Relaxed structures from a DFT study of these cases:
- (ethylcyclopentadienyl)(pyrrolyl)ruthenium adsorbed on AlN(0001), with NH2 on three in four of the top Al atoms and NH3 on the rest
- the reaction N-H* + Ru(EtCp)(NC4H4) → N-Ru(EtCp)* + pyrrole (Ru(EtCp)(NC4H4) = (ethylcyclopentadienyl)(pyrrolyl)ruthenium) on AlN(0001), with NH2 on three in four of the top Al atoms and NH3 on the rest
- the reaction N-H* + Ru(EtCp)(NC4H4) → N-Ru(NC4H4)* + EtCpH (Ru(EtCp)(NC4H4) = (ethylcyclopentadienyl)(pyrrolyl)ruthenium) on AlN(0001), with NH2 on three in four of the top Al atoms and NH3 on the rest

They can include metastable forms and reference structures, such as a clean host or a free molecule. Learned potentials proposed many of the starting structures, and made any amorphous part.

A slab (Al48C11H49N61Ru), relaxed in r2SCAN+rVV10 with the first 57 atoms held:
170
Lattice="10.7517 0 0 -5.3759 9.3113 0 0 0 32.5" pbc="T T F"
H 1.787 0.009 6
H -0.886 1.552 6
H 1.786 3.095 6
H 7.163 3.113 6
H 4.49 4.656 6
H 1.787 6.216 6
H 7.163 6.199 6
H -0.885 7.759 6
H 1.787 9.303 6
N 7.169 0.002 7.022
N 4.48 1.552 7.023
N 9.854 1.552 7.022
N 1.793 3.106 7.022
N 7.169 3.103 7.022
N -0.896 4.656 7.023
N 4.478 4.656 7.022
N -3.583 6.209 7.023
N 1.793 6.206 7.022
N -0.897 7.76 7.023
N 4.48 7.759 7.023
N -3.583 9.31 7.023
Al 3.621 0.063 7.587
Al 0.896 1.552 7.617
Al 6.199 1.552 7.587
Al 3.62 3.04 7.587
Al -1.755 3.167 7.587
Al 0.823 4.656 7.587
Al 6.272 4.656 7.617
Al -1.755 6.144 7.587
Al 3.62 6.271 7.587
Al 0.896 7.76 7.617
Al 6.199 7.759 7.587
Al 3.621 9.248 7.587
N 3.584 0 9.482
N 8.96 0 9.482
N 0.896 1.552 9.482
N 6.272 1.552 9.482
N -1.792 3.104 9.482
N 3.584 3.104 9.482
N 0.896 4.656 9.482
N 6.272 4.656 9.482
N -1.792 6.208 9.482
N 3.584 6.208 9.482
N -4.48 7.759 9.482
N 0.896 7.759 9.482
Al 1.792 0 10.07
Al 7.168 0 10.07
Al -0.896 1.552 10.07
Al 4.48 1.552 10.07
Al 1.792 3.104 10.07
Al 7.168 3.104 10.07
Al -0.896 4.656 10.07
Al 4.48 4.656 10.07
Al -3.584 6.208 10.07
Al 1.792 6.208 10.07
Al -0.896 7.759 10.07
Al 4.48 7.759 10.07
N 1.79 0.004 11.948
N -0.89 1.552 11.948
N 7.164 3.11 11.947
N 7.163 6.205 11.95
N -0.891 7.758 11.947
N 1.79 9.306 11.948
N 4.479 1.553 11.956
N 1.789 3.103 11.951
N -0.896 4.658 11.955
N 4.482 4.656 11.955
N 1.793 6.21 11.953
N 4.48 7.756 11.958
Al 8.958 0.003 12.557
Al 0.898 1.553 12.579
Al 6.278 1.551 12.556
Al 3.579 3.107 12.568
Al 8.956 3.101 12.553
Al 0.9 4.658 12.568
Al 6.27 4.657 12.583
Al -1.797 6.213 12.559
Al 3.582 6.203 12.575
Al -4.475 7.762 12.565
Al 0.896 7.756 12.582
Al -1.793 9.305 12.558
N 8.96 0.004 14.434
N 6.28 1.55 14.434
N 8.954 3.101 14.429
N -1.801 6.214 14.439
N -4.474 7.768 14.448
N -1.79 9.303 14.437
N 0.9 1.553 14.458
N 3.577 3.099 14.454
N 0.894 4.662 14.451
N 6.27 4.659 14.465
N 3.587 6.204 14.467
N 0.895 7.754 14.46
Al 4.488 1.545 14.973
Al -0.906 4.656 14.972
Al 4.478 7.767 14.993
Al 1.8 0.012 15.074
Al -0.896 1.554 15.057
Al 1.78 3.107 15.087
Al 7.169 3.103 15.07
Al 4.482 4.642 15.09
Al 1.797 6.21 15.102
Al 7.16 6.211 15.074
Al -0.892 7.755 15.07
Al 1.793 9.308 15.067
N 1.894 0.106 16.938
N -0.874 1.533 16.92
N 4.519 1.503 16.914
N 7.205 3.144 16.934
N 1.638 3.187 16.93
N 4.534 4.509 16.935
N -0.993 4.672 16.912
N 1.801 6.243 16.935
N 7.089 6.255 16.943
N -0.883 7.684 16.937
N 4.604 7.866 16.927
N 1.763 9.305 16.93
H 3.654 1.028 17.228
H 5.359 0.981 17.215
H -0.066 2.093 17.205
H 6.326 3.561 17.246
H -1.872 4.199 17.196
H -0.982 5.655 17.227
H 5.485 7.391 17.195
H 1.841 8.326 17.215
H 4.646 8.871 17.177
H 7.957 0.429 17.343
H 1.131 0.642 17.337
H 9.091 2.036 17.318
H 4.566 2.469 17.261
H 1.778 4.128 17.29
H -0.19 4.162 17.289
H 7.053 5.32 17.338
H -0.055 8.133 17.317
H 7.19 2.224 17.361
H 3.642 4.368 17.388
H -2.826 6.657 17.353
H -1.645 8.209 17.352
H -3.549 8.518 17.403
H 2.09 2.522 17.542
H 5.003 5.242 17.451
H 0.97 6.437 17.474
H 3.854 7.444 17.472
H 2.563 6.045 17.567
H 9.483 0.773 19.142
H 6.729 0.29 19.47
N 3.655 6.335 19.478
H 5.791 6.17 19.564
H 7.175 2.737 19.801
H 5.477 2.356 20.084
C 4.865 6.136 20.121
C 9.424 0.561 20.202
H 1.632 6.269 20.185
C 2.677 6.189 20.445
C 6.831 0.7 20.479
C 6.491 2.192 20.455
H 0.828 0.339 20.758
C 8.221 0.452 20.974
Ru 3.915 7.861 21.022
H 6.122 0.163 21.117
C 10.542 0.328 21.056
H 6.561 2.628 21.455
C 4.664 5.847 21.499
C 3.256 5.884 21.71
H 5.428 5.635 22.229
C 8.614 0.148 22.317
C 10.042 0.063 22.369
H 2.73 5.701 22.634
H 2.564 9.308 23.147
H 5.258 9.155 23.244

A slab (Al48C11H49N61Ru), relaxed in r2SCAN+rVV10 with the first 57 atoms held:
170
Lattice="10.7517 0 0 -5.3759 9.3113 0 0 0 32.5" pbc="T T F"
H 1.787 0.009 6
H -0.886 1.552 6
H 1.786 3.095 6
H 7.163 3.113 6
H 4.49 4.656 6
H 1.787 6.216 6
H 7.163 6.199 6
H -0.885 7.759 6
H 1.787 9.303 6
N 7.169 0.002 7.022
N 4.48 1.552 7.023
N 9.854 1.552 7.022
N 1.793 3.106 7.022
N 7.169 3.103 7.022
N -0.896 4.656 7.023
N 4.478 4.656 7.022
N -3.583 6.209 7.023
N 1.793 6.206 7.022
N -0.897 7.76 7.023
N 4.48 7.759 7.023
N -3.583 9.31 7.023
Al 3.621 0.063 7.587
Al 0.896 1.552 7.617
Al 6.199 1.552 7.587
Al 3.62 3.04 7.587
Al -1.755 3.167 7.587
Al 0.823 4.656 7.587
Al 6.272 4.656 7.617
Al -1.755 6.144 7.587
Al 3.62 6.271 7.587
Al 0.896 7.76 7.617
Al 6.199 7.759 7.587
Al 3.621 9.248 7.587
N 3.584 0 9.482
N 8.96 0 9.482
N 0.896 1.552 9.482
N 6.272 1.552 9.482
N -1.792 3.104 9.482
N 3.584 3.104 9.482
N 0.896 4.656 9.482
N 6.272 4.656 9.482
N -1.792 6.208 9.482
N 3.584 6.208 9.482
N -4.48 7.759 9.482
N 0.896 7.759 9.482
Al 1.792 0 10.07
Al 7.168 0 10.07
Al -0.896 1.552 10.07
Al 4.48 1.552 10.07
Al 1.792 3.104 10.07
Al 7.168 3.104 10.07
Al -0.896 4.656 10.07
Al 4.48 4.656 10.07
Al -3.584 6.208 10.07
Al 1.792 6.208 10.07
Al -0.896 7.759 10.07
Al 4.48 7.759 10.07
N 1.792 0.007 11.947
N -0.891 1.55 11.948
N 7.168 3.11 11.95
N 7.163 6.204 11.947
N -0.89 7.756 11.947
N 1.787 9.308 11.949
N 4.48 1.554 11.957
N 1.788 3.103 11.953
N -0.894 4.655 11.958
N 4.483 4.652 11.952
N 1.793 6.211 11.952
N 4.479 7.758 11.958
Al 8.953 0.005 12.559
Al 0.895 1.554 12.584
Al 6.279 1.556 12.562
Al 3.577 3.106 12.568
Al 8.96 3.096 12.563
Al 0.902 4.66 12.568
Al 6.271 4.656 12.583
Al -1.798 6.211 12.557
Al 3.584 6.199 12.566
Al -4.472 7.763 12.554
Al 0.897 7.758 12.583
Al -1.79 9.304 12.555
N 8.948 0.001 14.438
N 6.279 1.564 14.441
N -1.784 3.093 14.442
N -1.806 6.208 14.435
N -4.47 7.771 14.43
N -1.783 9.298 14.432
N 0.896 1.555 14.463
N 3.57 3.098 14.457
N 0.9 4.67 14.456
N 6.269 4.658 14.463
N 3.594 6.195 14.453
N 0.897 7.755 14.462
Al 4.484 1.544 14.973
Al -0.903 4.657 14.972
Al 4.484 7.765 14.958
Al 1.806 0.008 15.062
Al 7.158 0.009 15.081
Al 9.851 1.537 15.089
Al 1.773 3.108 15.085
Al 7.182 3.111 15.083
Al 4.485 4.636 15.085
Al 1.806 6.221 15.087
Al 7.156 6.215 15.07
Al -0.895 7.745 15.071
N 1.9 0.103 16.925
N -0.814 1.409 16.929
N 4.487 1.458 16.907
N 1.615 3.154 16.936
N 7.263 3.244 16.924
N 4.525 4.472 16.932
N -0.97 4.7 16.907
N 1.936 6.328 16.937
N 7.035 6.253 16.939
N -0.86 7.621 16.935
N 4.562 7.802 16.887
N 1.637 9.297 16.919
H 1.044 0.555 17.245
H 5.306 0.887 17.183
H 3.601 1.003 17.202
H -1.876 4.27 17.175
H -0.924 5.695 17.2
H 5.407 7.266 17.173
H 4.638 8.799 17.157
H -0.172 2.083 17.336
H 4.575 2.402 17.289
H 6.356 3.442 17.338
H -0.195 4.151 17.285
H 7.055 5.287 17.265
H 3.708 7.398 17.274
H -0.031 8.119 17.256
H 1.912 8.396 17.3
H 1.809 4.032 17.396
H 3.682 4.18 17.404
H 2.618 5.737 17.391
H -2.904 6.666 17.384
H -1.619 8.108 17.397
H -3.493 8.509 17.38
H 7.378 0.702 17.529
H 1.995 2.393 17.485
H 7.704 2.536 17.492
H 5.01 5.149 17.506
H 1.105 6.387 17.512
H 9.153 1.319 17.558
H -4.993 8.684 19.144
N 7.926 1.486 19.523
H 5.245 6.369 19.457
H 1.177 1.868 19.728
H 3.613 6.984 19.744
H 8.583 3.488 19.903
H 1.713 8.873 19.945
C -4.984 9.123 20.128
C 4.433 6.413 20.186
C 8.215 2.568 20.332
C 7.432 0.5 20.356
C 0.813 1.141 20.438
H 4.089 5.392 20.36
Ru 9.469 0.924 20.971
C 5.347 8.478 21.332
C 4.904 7.057 21.484
C 7.394 0.949 21.705
C 7.899 2.282 21.691
C 0.656 1.33 21.843
H 5.745 6.476 21.887
H 4.115 7.011 22.241
C 0.126 0.12 22.392
H 0.883 2.23 22.394
H 8.007 2.946 22.533
H 7.039 0.396 22.559
H 5.272 9.253 23.432

A slab (Al48C11H49N61Ru), relaxed in r2SCAN+rVV10 with the first 57 atoms held:
170
Lattice="10.7517 0 0 -5.3759 9.3113 0 0 0 32.5" pbc="T T F"
H 1.787 0.009 6
H -0.886 1.552 6
H 1.786 3.095 6
H 7.163 3.113 6
H 4.49 4.656 6
H 1.787 6.216 6
H 7.163 6.199 6
H -0.885 7.759 6
H 1.787 9.303 6
N 7.169 0.002 7.022
N 4.48 1.552 7.023
N 9.854 1.552 7.022
N 1.793 3.106 7.022
N 7.169 3.103 7.022
N -0.896 4.656 7.023
N 4.478 4.656 7.022
N -3.583 6.209 7.023
N 1.793 6.206 7.022
N -0.897 7.76 7.023
N 4.48 7.759 7.023
N -3.583 9.31 7.023
Al 3.621 0.063 7.587
Al 0.896 1.552 7.617
Al 6.199 1.552 7.587
Al 3.62 3.04 7.587
Al -1.755 3.167 7.587
Al 0.823 4.656 7.587
Al 6.272 4.656 7.617
Al -1.755 6.144 7.587
Al 3.62 6.271 7.587
Al 0.896 7.76 7.617
Al 6.199 7.759 7.587
Al 3.621 9.248 7.587
N 3.584 0 9.482
N 8.96 0 9.482
N 0.896 1.552 9.482
N 6.272 1.552 9.482
N -1.792 3.104 9.482
N 3.584 3.104 9.482
N 0.896 4.656 9.482
N 6.272 4.656 9.482
N -1.792 6.208 9.482
N 3.584 6.208 9.482
N -4.48 7.759 9.482
N 0.896 7.759 9.482
Al 1.792 0 10.07
Al 7.168 0 10.07
Al -0.896 1.552 10.07
Al 4.48 1.552 10.07
Al 1.792 3.104 10.07
Al 7.168 3.104 10.07
Al -0.896 4.656 10.07
Al 4.48 4.656 10.07
Al -3.584 6.208 10.07
Al 1.792 6.208 10.07
Al -0.896 7.759 10.07
Al 4.48 7.759 10.07
N 1.791 0.005 11.947
N -0.889 1.552 11.947
N 7.165 3.11 11.947
N 7.164 6.204 11.948
N -0.89 7.757 11.948
N 1.789 9.305 11.947
N 4.478 1.553 11.956
N 1.79 3.103 11.954
N -0.894 4.657 11.957
N 4.482 4.654 11.954
N 1.793 6.21 11.954
N 4.48 7.757 11.957
Al 8.957 0.004 12.555
Al 0.899 1.553 12.582
Al 6.277 1.552 12.554
Al 3.58 3.107 12.571
Al 8.957 3.1 12.554
Al 0.901 4.658 12.571
Al 6.27 4.657 12.584
Al -1.797 6.212 12.56
Al 3.583 6.201 12.572
Al -4.473 7.762 12.559
Al 0.896 7.757 12.583
Al -1.793 9.304 12.558
N 8.958 0.006 14.43
N 6.278 1.551 14.428
N 8.956 3.099 14.43
N -1.803 6.21 14.439
N -4.471 7.767 14.438
N -1.789 9.299 14.437
N 0.9 1.554 14.462
N 3.578 3.099 14.46
N 0.897 4.664 14.461
N 6.269 4.656 14.465
N 3.59 6.202 14.461
N 0.897 7.755 14.463
Al 4.487 1.54 14.973
Al -0.907 4.654 14.976
Al 4.485 7.769 14.974
Al 1.8 0.007 15.072
Al 7.168 0.004 15.066
Al 9.854 1.552 15.064
Al 1.782 3.107 15.092
Al 7.17 3.099 15.067
Al 4.484 4.644 15.094
Al 1.8 6.216 15.095
Al 7.158 6.21 15.075
Al -0.893 7.749 15.074
N 1.881 0.092 16.934
N -0.857 1.505 16.923
N 4.522 1.461 16.91
N 1.652 3.154 16.937
N 7.196 3.167 16.924
N 4.508 4.503 16.943
N -1.007 4.67 16.913
N 7.046 6.248 16.935
N 1.896 6.313 16.942
N -0.868 7.641 16.935
N 4.546 7.845 16.908
N 1.714 9.306 16.922
H 5.367 0.925 17.19
H 3.655 0.991 17.226
H -0.065 2.082 17.214
H 6.305 3.573 17.217
H -1.902 4.211 17.175
H -0.985 5.658 17.226
H 5.39 7.334 17.223
H 1.833 8.334 17.212
H 4.595 8.847 17.174
H 1.081 0.587 17.315
H 4.58 2.413 17.277
H -0.228 4.143 17.311
H 7.005 5.316 17.333
H 3.701 7.436 17.31
H -0.048 8.1 17.319
H 7.826 0.488 17.41
H 9.104 1.934 17.39
H 7.235 2.289 17.427
H 1.756 4.045 17.4
H 3.662 4.177 17.388
H 2.601 5.767 17.416
H -2.903 6.664 17.395
H -1.637 8.125 17.387
H -3.538 8.5 17.394
H 2.022 2.424 17.53
H 4.947 5.197 17.534
H 1.067 6.36 17.52
H 9.519 0.449 19.12
H 7.958 3.779 19.355
H 0.77 1.626 19.489
H 5.562 2.477 19.466
H 1.816 8.464 19.588
C 9.109 0.203 20.089
C 7.439 3.44 20.238
C 6.181 2.772 20.299
H -0.122 2.937 20.275
C 2.5 8.834 20.338
C 0.647 2.175 20.425
H 1.593 2.676 20.642
Ru 7.761 1.518 21.179
C 9.7 0.544 21.348
N 7.945 3.674 21.502
C 0.254 1.242 21.564
H 1.035 0.482 21.7
C 5.907 2.584 21.683
C 2.328 8.738 21.753
H 5.036 2.12 22.12
H 1.496 8.275 22.259
C 8.826 0.055 22.373
C 7.015 3.147 22.379
H 0.2 1.801 22.502
H 8.993 0.153 23.435
H 7.161 3.227 23.445

A slab (Al48C11H49N61Ru), relaxed in r2SCAN+rVV10 with the first 57 atoms held:
170
Lattice="10.7517 0 0 -5.3759 9.3113 0 0 0 32.5" pbc="T T F"
H 1.787 0.009 6
H -0.886 1.552 6
H 1.786 3.095 6
H 7.163 3.113 6
H 4.49 4.656 6
H 1.787 6.216 6
H 7.163 6.199 6
H -0.885 7.759 6
H 1.787 9.303 6
N 7.169 0.002 7.022
N 4.48 1.552 7.023
N 9.854 1.552 7.022
N 1.793 3.106 7.022
N 7.169 3.103 7.022
N -0.896 4.656 7.023
N 4.478 4.656 7.022
N -3.583 6.209 7.023
N 1.793 6.206 7.022
N -0.897 7.76 7.023
N 4.48 7.759 7.023
N -3.583 9.31 7.023
Al 3.621 0.063 7.587
Al 0.896 1.552 7.617
Al 6.199 1.552 7.587
Al 3.62 3.04 7.587
Al -1.755 3.167 7.587
Al 0.823 4.656 7.587
Al 6.272 4.656 7.617
Al -1.755 6.144 7.587
Al 3.62 6.271 7.587
Al 0.896 7.76 7.617
Al 6.199 7.759 7.587
Al 3.621 9.248 7.587
N 3.584 0 9.482
N 8.96 0 9.482
N 0.896 1.552 9.482
N 6.272 1.552 9.482
N -1.792 3.104 9.482
N 3.584 3.104 9.482
N 0.896 4.656 9.482
N 6.272 4.656 9.482
N -1.792 6.208 9.482
N 3.584 6.208 9.482
N -4.48 7.759 9.482
N 0.896 7.759 9.482
Al 1.792 0 10.07
Al 7.168 0 10.07
Al -0.896 1.552 10.07
Al 4.48 1.552 10.07
Al 1.792 3.104 10.07
Al 7.168 3.104 10.07
Al -0.896 4.656 10.07
Al 4.48 4.656 10.07
Al -3.584 6.208 10.07
Al 1.792 6.208 10.07
Al -0.896 7.759 10.07
Al 4.48 7.759 10.07
N -0.889 1.55 11.945
N 7.166 3.111 11.947
N 1.793 6.213 11.95
N 1.786 9.308 11.946
N 1.794 0.005 11.951
N 4.478 1.552 11.96
N 1.788 3.102 11.951
N -0.897 4.657 11.957
N 4.484 4.652 11.95
N 7.163 6.206 11.951
N -0.893 7.756 11.951
N 4.482 7.759 11.957
Al 8.954 0.005 12.552
Al 0.897 1.552 12.583
Al 6.278 1.556 12.557
Al 3.578 3.108 12.569
Al 8.959 3.096 12.555
Al 0.902 4.66 12.562
Al 6.27 4.657 12.585
Al -1.8 6.211 12.566
Al 3.585 6.199 12.563
Al -4.472 7.765 12.564
Al 0.894 7.76 12.58
Al -1.79 9.303 12.569
N 8.947 0.005 14.427
N 6.281 1.562 14.434
N 8.963 3.09 14.431
N 0.898 4.67 14.442
N 3.594 6.198 14.444
N -4.472 7.776 14.448
N 0.896 1.55 14.462
N 3.571 3.101 14.454
N 6.27 4.658 14.465
N -1.809 6.203 14.451
N 0.894 7.762 14.458
N -1.779 9.296 14.456
Al 4.487 1.552 14.975
Al -0.899 4.648 14.967
Al 4.477 7.766 14.957
Al 1.808 0.015 15.084
Al 7.16 0.005 15.064
Al 9.855 1.54 15.068
Al 1.775 3.113 15.086
Al 7.178 3.11 15.069
Al 4.476 4.64 15.101
Al 1.802 6.219 15.075
Al 7.147 6.213 15.081
Al -0.888 7.734 15.087
N 7.045 0.009 16.928
N 1.939 0.13 16.928
N 9.89 1.422 16.933
N 4.584 1.537 16.906
N 1.608 3.126 16.928
N 7.257 3.198 16.935
N 4.535 4.544 16.938
N -0.918 4.569 16.898
N 1.959 6.306 16.919
N 6.979 6.273 16.929
N -0.826 7.54 16.931
N 4.436 7.843 16.886
H 5.417 0.972 17.177
H 4.695 2.499 17.239
H 6.403 3.673 17.23
H -0.101 4 17.183
H -1.805 4.116 17.191
H 3.54 7.423 17.176
H 1.698 8.349 17.234
H 4.485 8.847 17.165
H 3.721 1.153 17.297
H -0.039 1.932 17.256
H -0.833 5.525 17.257
H 2.615 5.642 17.311
H 5.219 7.298 17.255
H 7.833 0.436 17.4
H 9.12 1.901 17.387
H 1.941 2.27 17.36
H 7.209 2.297 17.396
H 5.137 5.212 17.404
H -3.557 7.151 17.38
H -1.678 7.303 17.417
H -2.761 8.857 17.399
H 1.122 0.232 17.514
H 1.985 3.893 17.464
H 7.325 5.511 17.499
H 1.105 6.314 17.463
H -0.286 8.179 17.5
H 3.866 4.175 17.599
H 2.864 6.847 19.163
H 5.669 6.496 19.35
N 3.422 3.121 19.525
H 5.114 8.935 19.612
H 5.534 3.266 19.854
H -3.911 8.65 19.852
H 1.365 2.75 19.994
C 2.994 6.66 20.22
C 4.565 3.1 20.302
C 5.587 6.941 20.346
C 5.848 8.447 20.258
C 2.372 2.832 20.377
H 0.888 6.332 20.906
C 4.241 6.631 20.921
H 6.357 6.464 20.961
Ru 3.294 4.673 21.06
C 1.941 6.378 21.141
H -4.965 8.914 21.244
C 2.84 2.616 21.704
C 4.253 2.79 21.657
C 3.944 6.33 22.289
C 2.53 6.167 22.425
H 4.949 2.687 22.474
H 2.243 2.361 22.565
H 4.673 6.237 23.081
H 2.002 5.936 23.338

A slab (Al48C11H49N61Ru), relaxed in r2SCAN+rVV10 with the first 57 atoms held:
170
Lattice="10.7517 0 0 -5.3759 9.3113 0 0 0 32.5" pbc="T T F"
H 1.787 0.009 6
H -0.886 1.552 6
H 1.786 3.095 6
H 7.163 3.113 6
H 4.49 4.656 6
H 1.787 6.216 6
H 7.163 6.199 6
H -0.885 7.759 6
H 1.787 9.303 6
N 7.169 0.002 7.022
N 4.48 1.552 7.023
N 9.854 1.552 7.022
N 1.793 3.106 7.022
N 7.169 3.103 7.022
N -0.896 4.656 7.023
N 4.478 4.656 7.022
N -3.583 6.209 7.023
N 1.793 6.206 7.022
N -0.897 7.76 7.023
N 4.48 7.759 7.023
N -3.583 9.31 7.023
Al 3.621 0.063 7.587
Al 0.896 1.552 7.617
Al 6.199 1.552 7.587
Al 3.62 3.04 7.587
Al -1.755 3.167 7.587
Al 0.823 4.656 7.587
Al 6.272 4.656 7.617
Al -1.755 6.144 7.587
Al 3.62 6.271 7.587
Al 0.896 7.76 7.617
Al 6.199 7.759 7.587
Al 3.621 9.248 7.587
N 3.584 0 9.482
N 8.96 0 9.482
N 0.896 1.552 9.482
N 6.272 1.552 9.482
N -1.792 3.104 9.482
N 3.584 3.104 9.482
N 0.896 4.656 9.482
N 6.272 4.656 9.482
N -1.792 6.208 9.482
N 3.584 6.208 9.482
N -4.48 7.759 9.482
N 0.896 7.759 9.482
Al 1.792 0 10.07
Al 7.168 0 10.07
Al -0.896 1.552 10.07
Al 4.48 1.552 10.07
Al 1.792 3.104 10.07
Al 7.168 3.104 10.07
Al -0.896 4.656 10.07
Al 4.48 4.656 10.07
Al -3.584 6.208 10.07
Al 1.792 6.208 10.07
Al -0.896 7.759 10.07
Al 4.48 7.759 10.07
N 1.789 0.006 11.947
N 1.785 3.102 11.948
N 4.485 4.652 11.949
N 1.793 6.214 11.949
N 7.164 6.203 11.946
N -0.889 7.758 11.946
N -0.894 1.549 11.953
N 4.481 1.554 11.958
N 7.17 3.108 11.952
N -0.895 4.655 11.958
N 4.478 7.759 11.958
N 1.788 9.31 11.953
Al 8.953 0.002 12.569
Al 0.895 1.554 12.582
Al 6.279 1.557 12.567
Al 3.574 3.109 12.561
Al 8.961 3.098 12.569
Al 0.904 4.661 12.565
Al 6.272 4.654 12.582
Al -1.796 6.212 12.555
Al 3.584 6.198 12.564
Al -4.475 7.761 12.554
Al 0.897 7.76 12.584
Al -1.793 9.305 12.552
N 3.561 3.103 14.442
N 0.905 4.674 14.446
N -1.8 6.213 14.431
N 3.595 6.191 14.444
N -4.472 7.763 14.43
N -1.792 9.302 14.427
N 0.894 1.553 14.462
N 6.275 1.566 14.453
N -1.781 3.098 14.456
N 6.273 4.655 14.461
N 0.896 7.76 14.463
N 3.571 9.304 14.456
Al 4.47 1.552 14.96
Al -0.893 4.667 14.972
Al 4.487 7.75 14.971
Al 1.799 0.002 15.057
Al 7.151 0.005 15.091
Al 9.857 1.536 15.087
Al 1.77 3.113 15.087
Al 7.18 3.116 15.091
Al 4.482 4.631 15.08
Al 1.811 6.222 15.086
Al 7.163 6.211 15.066
Al -0.897 7.754 15.067
N 1.844 0.055 16.926
N 6.994 0.071 16.939
N 9.89 1.376 16.932
N 4.403 1.506 16.89
N 1.58 3.112 16.929
N 7.313 3.215 16.939
N 4.588 4.459 16.914
N -0.877 4.743 16.907
N 7.085 6.219 16.934
N 1.917 6.384 16.924
N -0.867 7.674 16.932
N 4.546 7.706 16.908
H 0.961 0.487 17.208
H 5.2 0.944 17.215
H 3.514 1.049 17.16
H 4.465 2.472 17.238
H -0.059 4.199 17.223
H 7.15 5.243 17.227
H -0.823 5.741 17.189
H 5.381 7.162 17.195
H 3.667 7.275 17.231
H -0.056 8.208 17.244
H 4.624 8.671 17.246
H -1.749 4.329 17.251
H -3.572 8.443 17.345
H 7.186 0.948 17.401
H 9.059 1.085 17.424
H 1.786 2.233 17.39
H 7.992 2.637 17.41
H 5.237 5.091 17.367
H 1.061 6.628 17.406
H -2.862 6.651 17.375
H -1.646 8.137 17.386
H -0.36 2.074 17.466
H 6.46 3.285 17.48
H 2.004 3.824 17.509
H 3.776 4.402 17.512
H 2.374 5.688 17.496
H 1.982 8.609 17.482
H 2.767 0.765 19.132
H 0.505 0.124 19.466
N 2.79 4.638 19.492
H 5.325 1.452 19.669
H 4.848 5.163 19.782
H 0.196 1.809 19.864
H 0.741 4.297 20.013
C 3.169 1.018 20.105
C 0.149 0.789 20.254
C 3.892 4.984 20.252
C 4.522 1.384 20.388
C 1.733 4.523 20.375
H 9.856 0.54 20.452
Ru 3.218 3.042 20.929
C 2.426 1.041 21.326
C 0.993 0.655 21.514
C 3.542 5.1 21.627
C 2.151 4.803 21.705
C 4.625 1.637 21.788
H -4.416 8.925 21.86
H 0.569 1.256 22.323
H 5.517 1.937 22.316
C 3.333 1.435 22.364
H 4.197 5.371 22.439
H 1.533 4.805 22.589
H 3.078 1.547 23.408
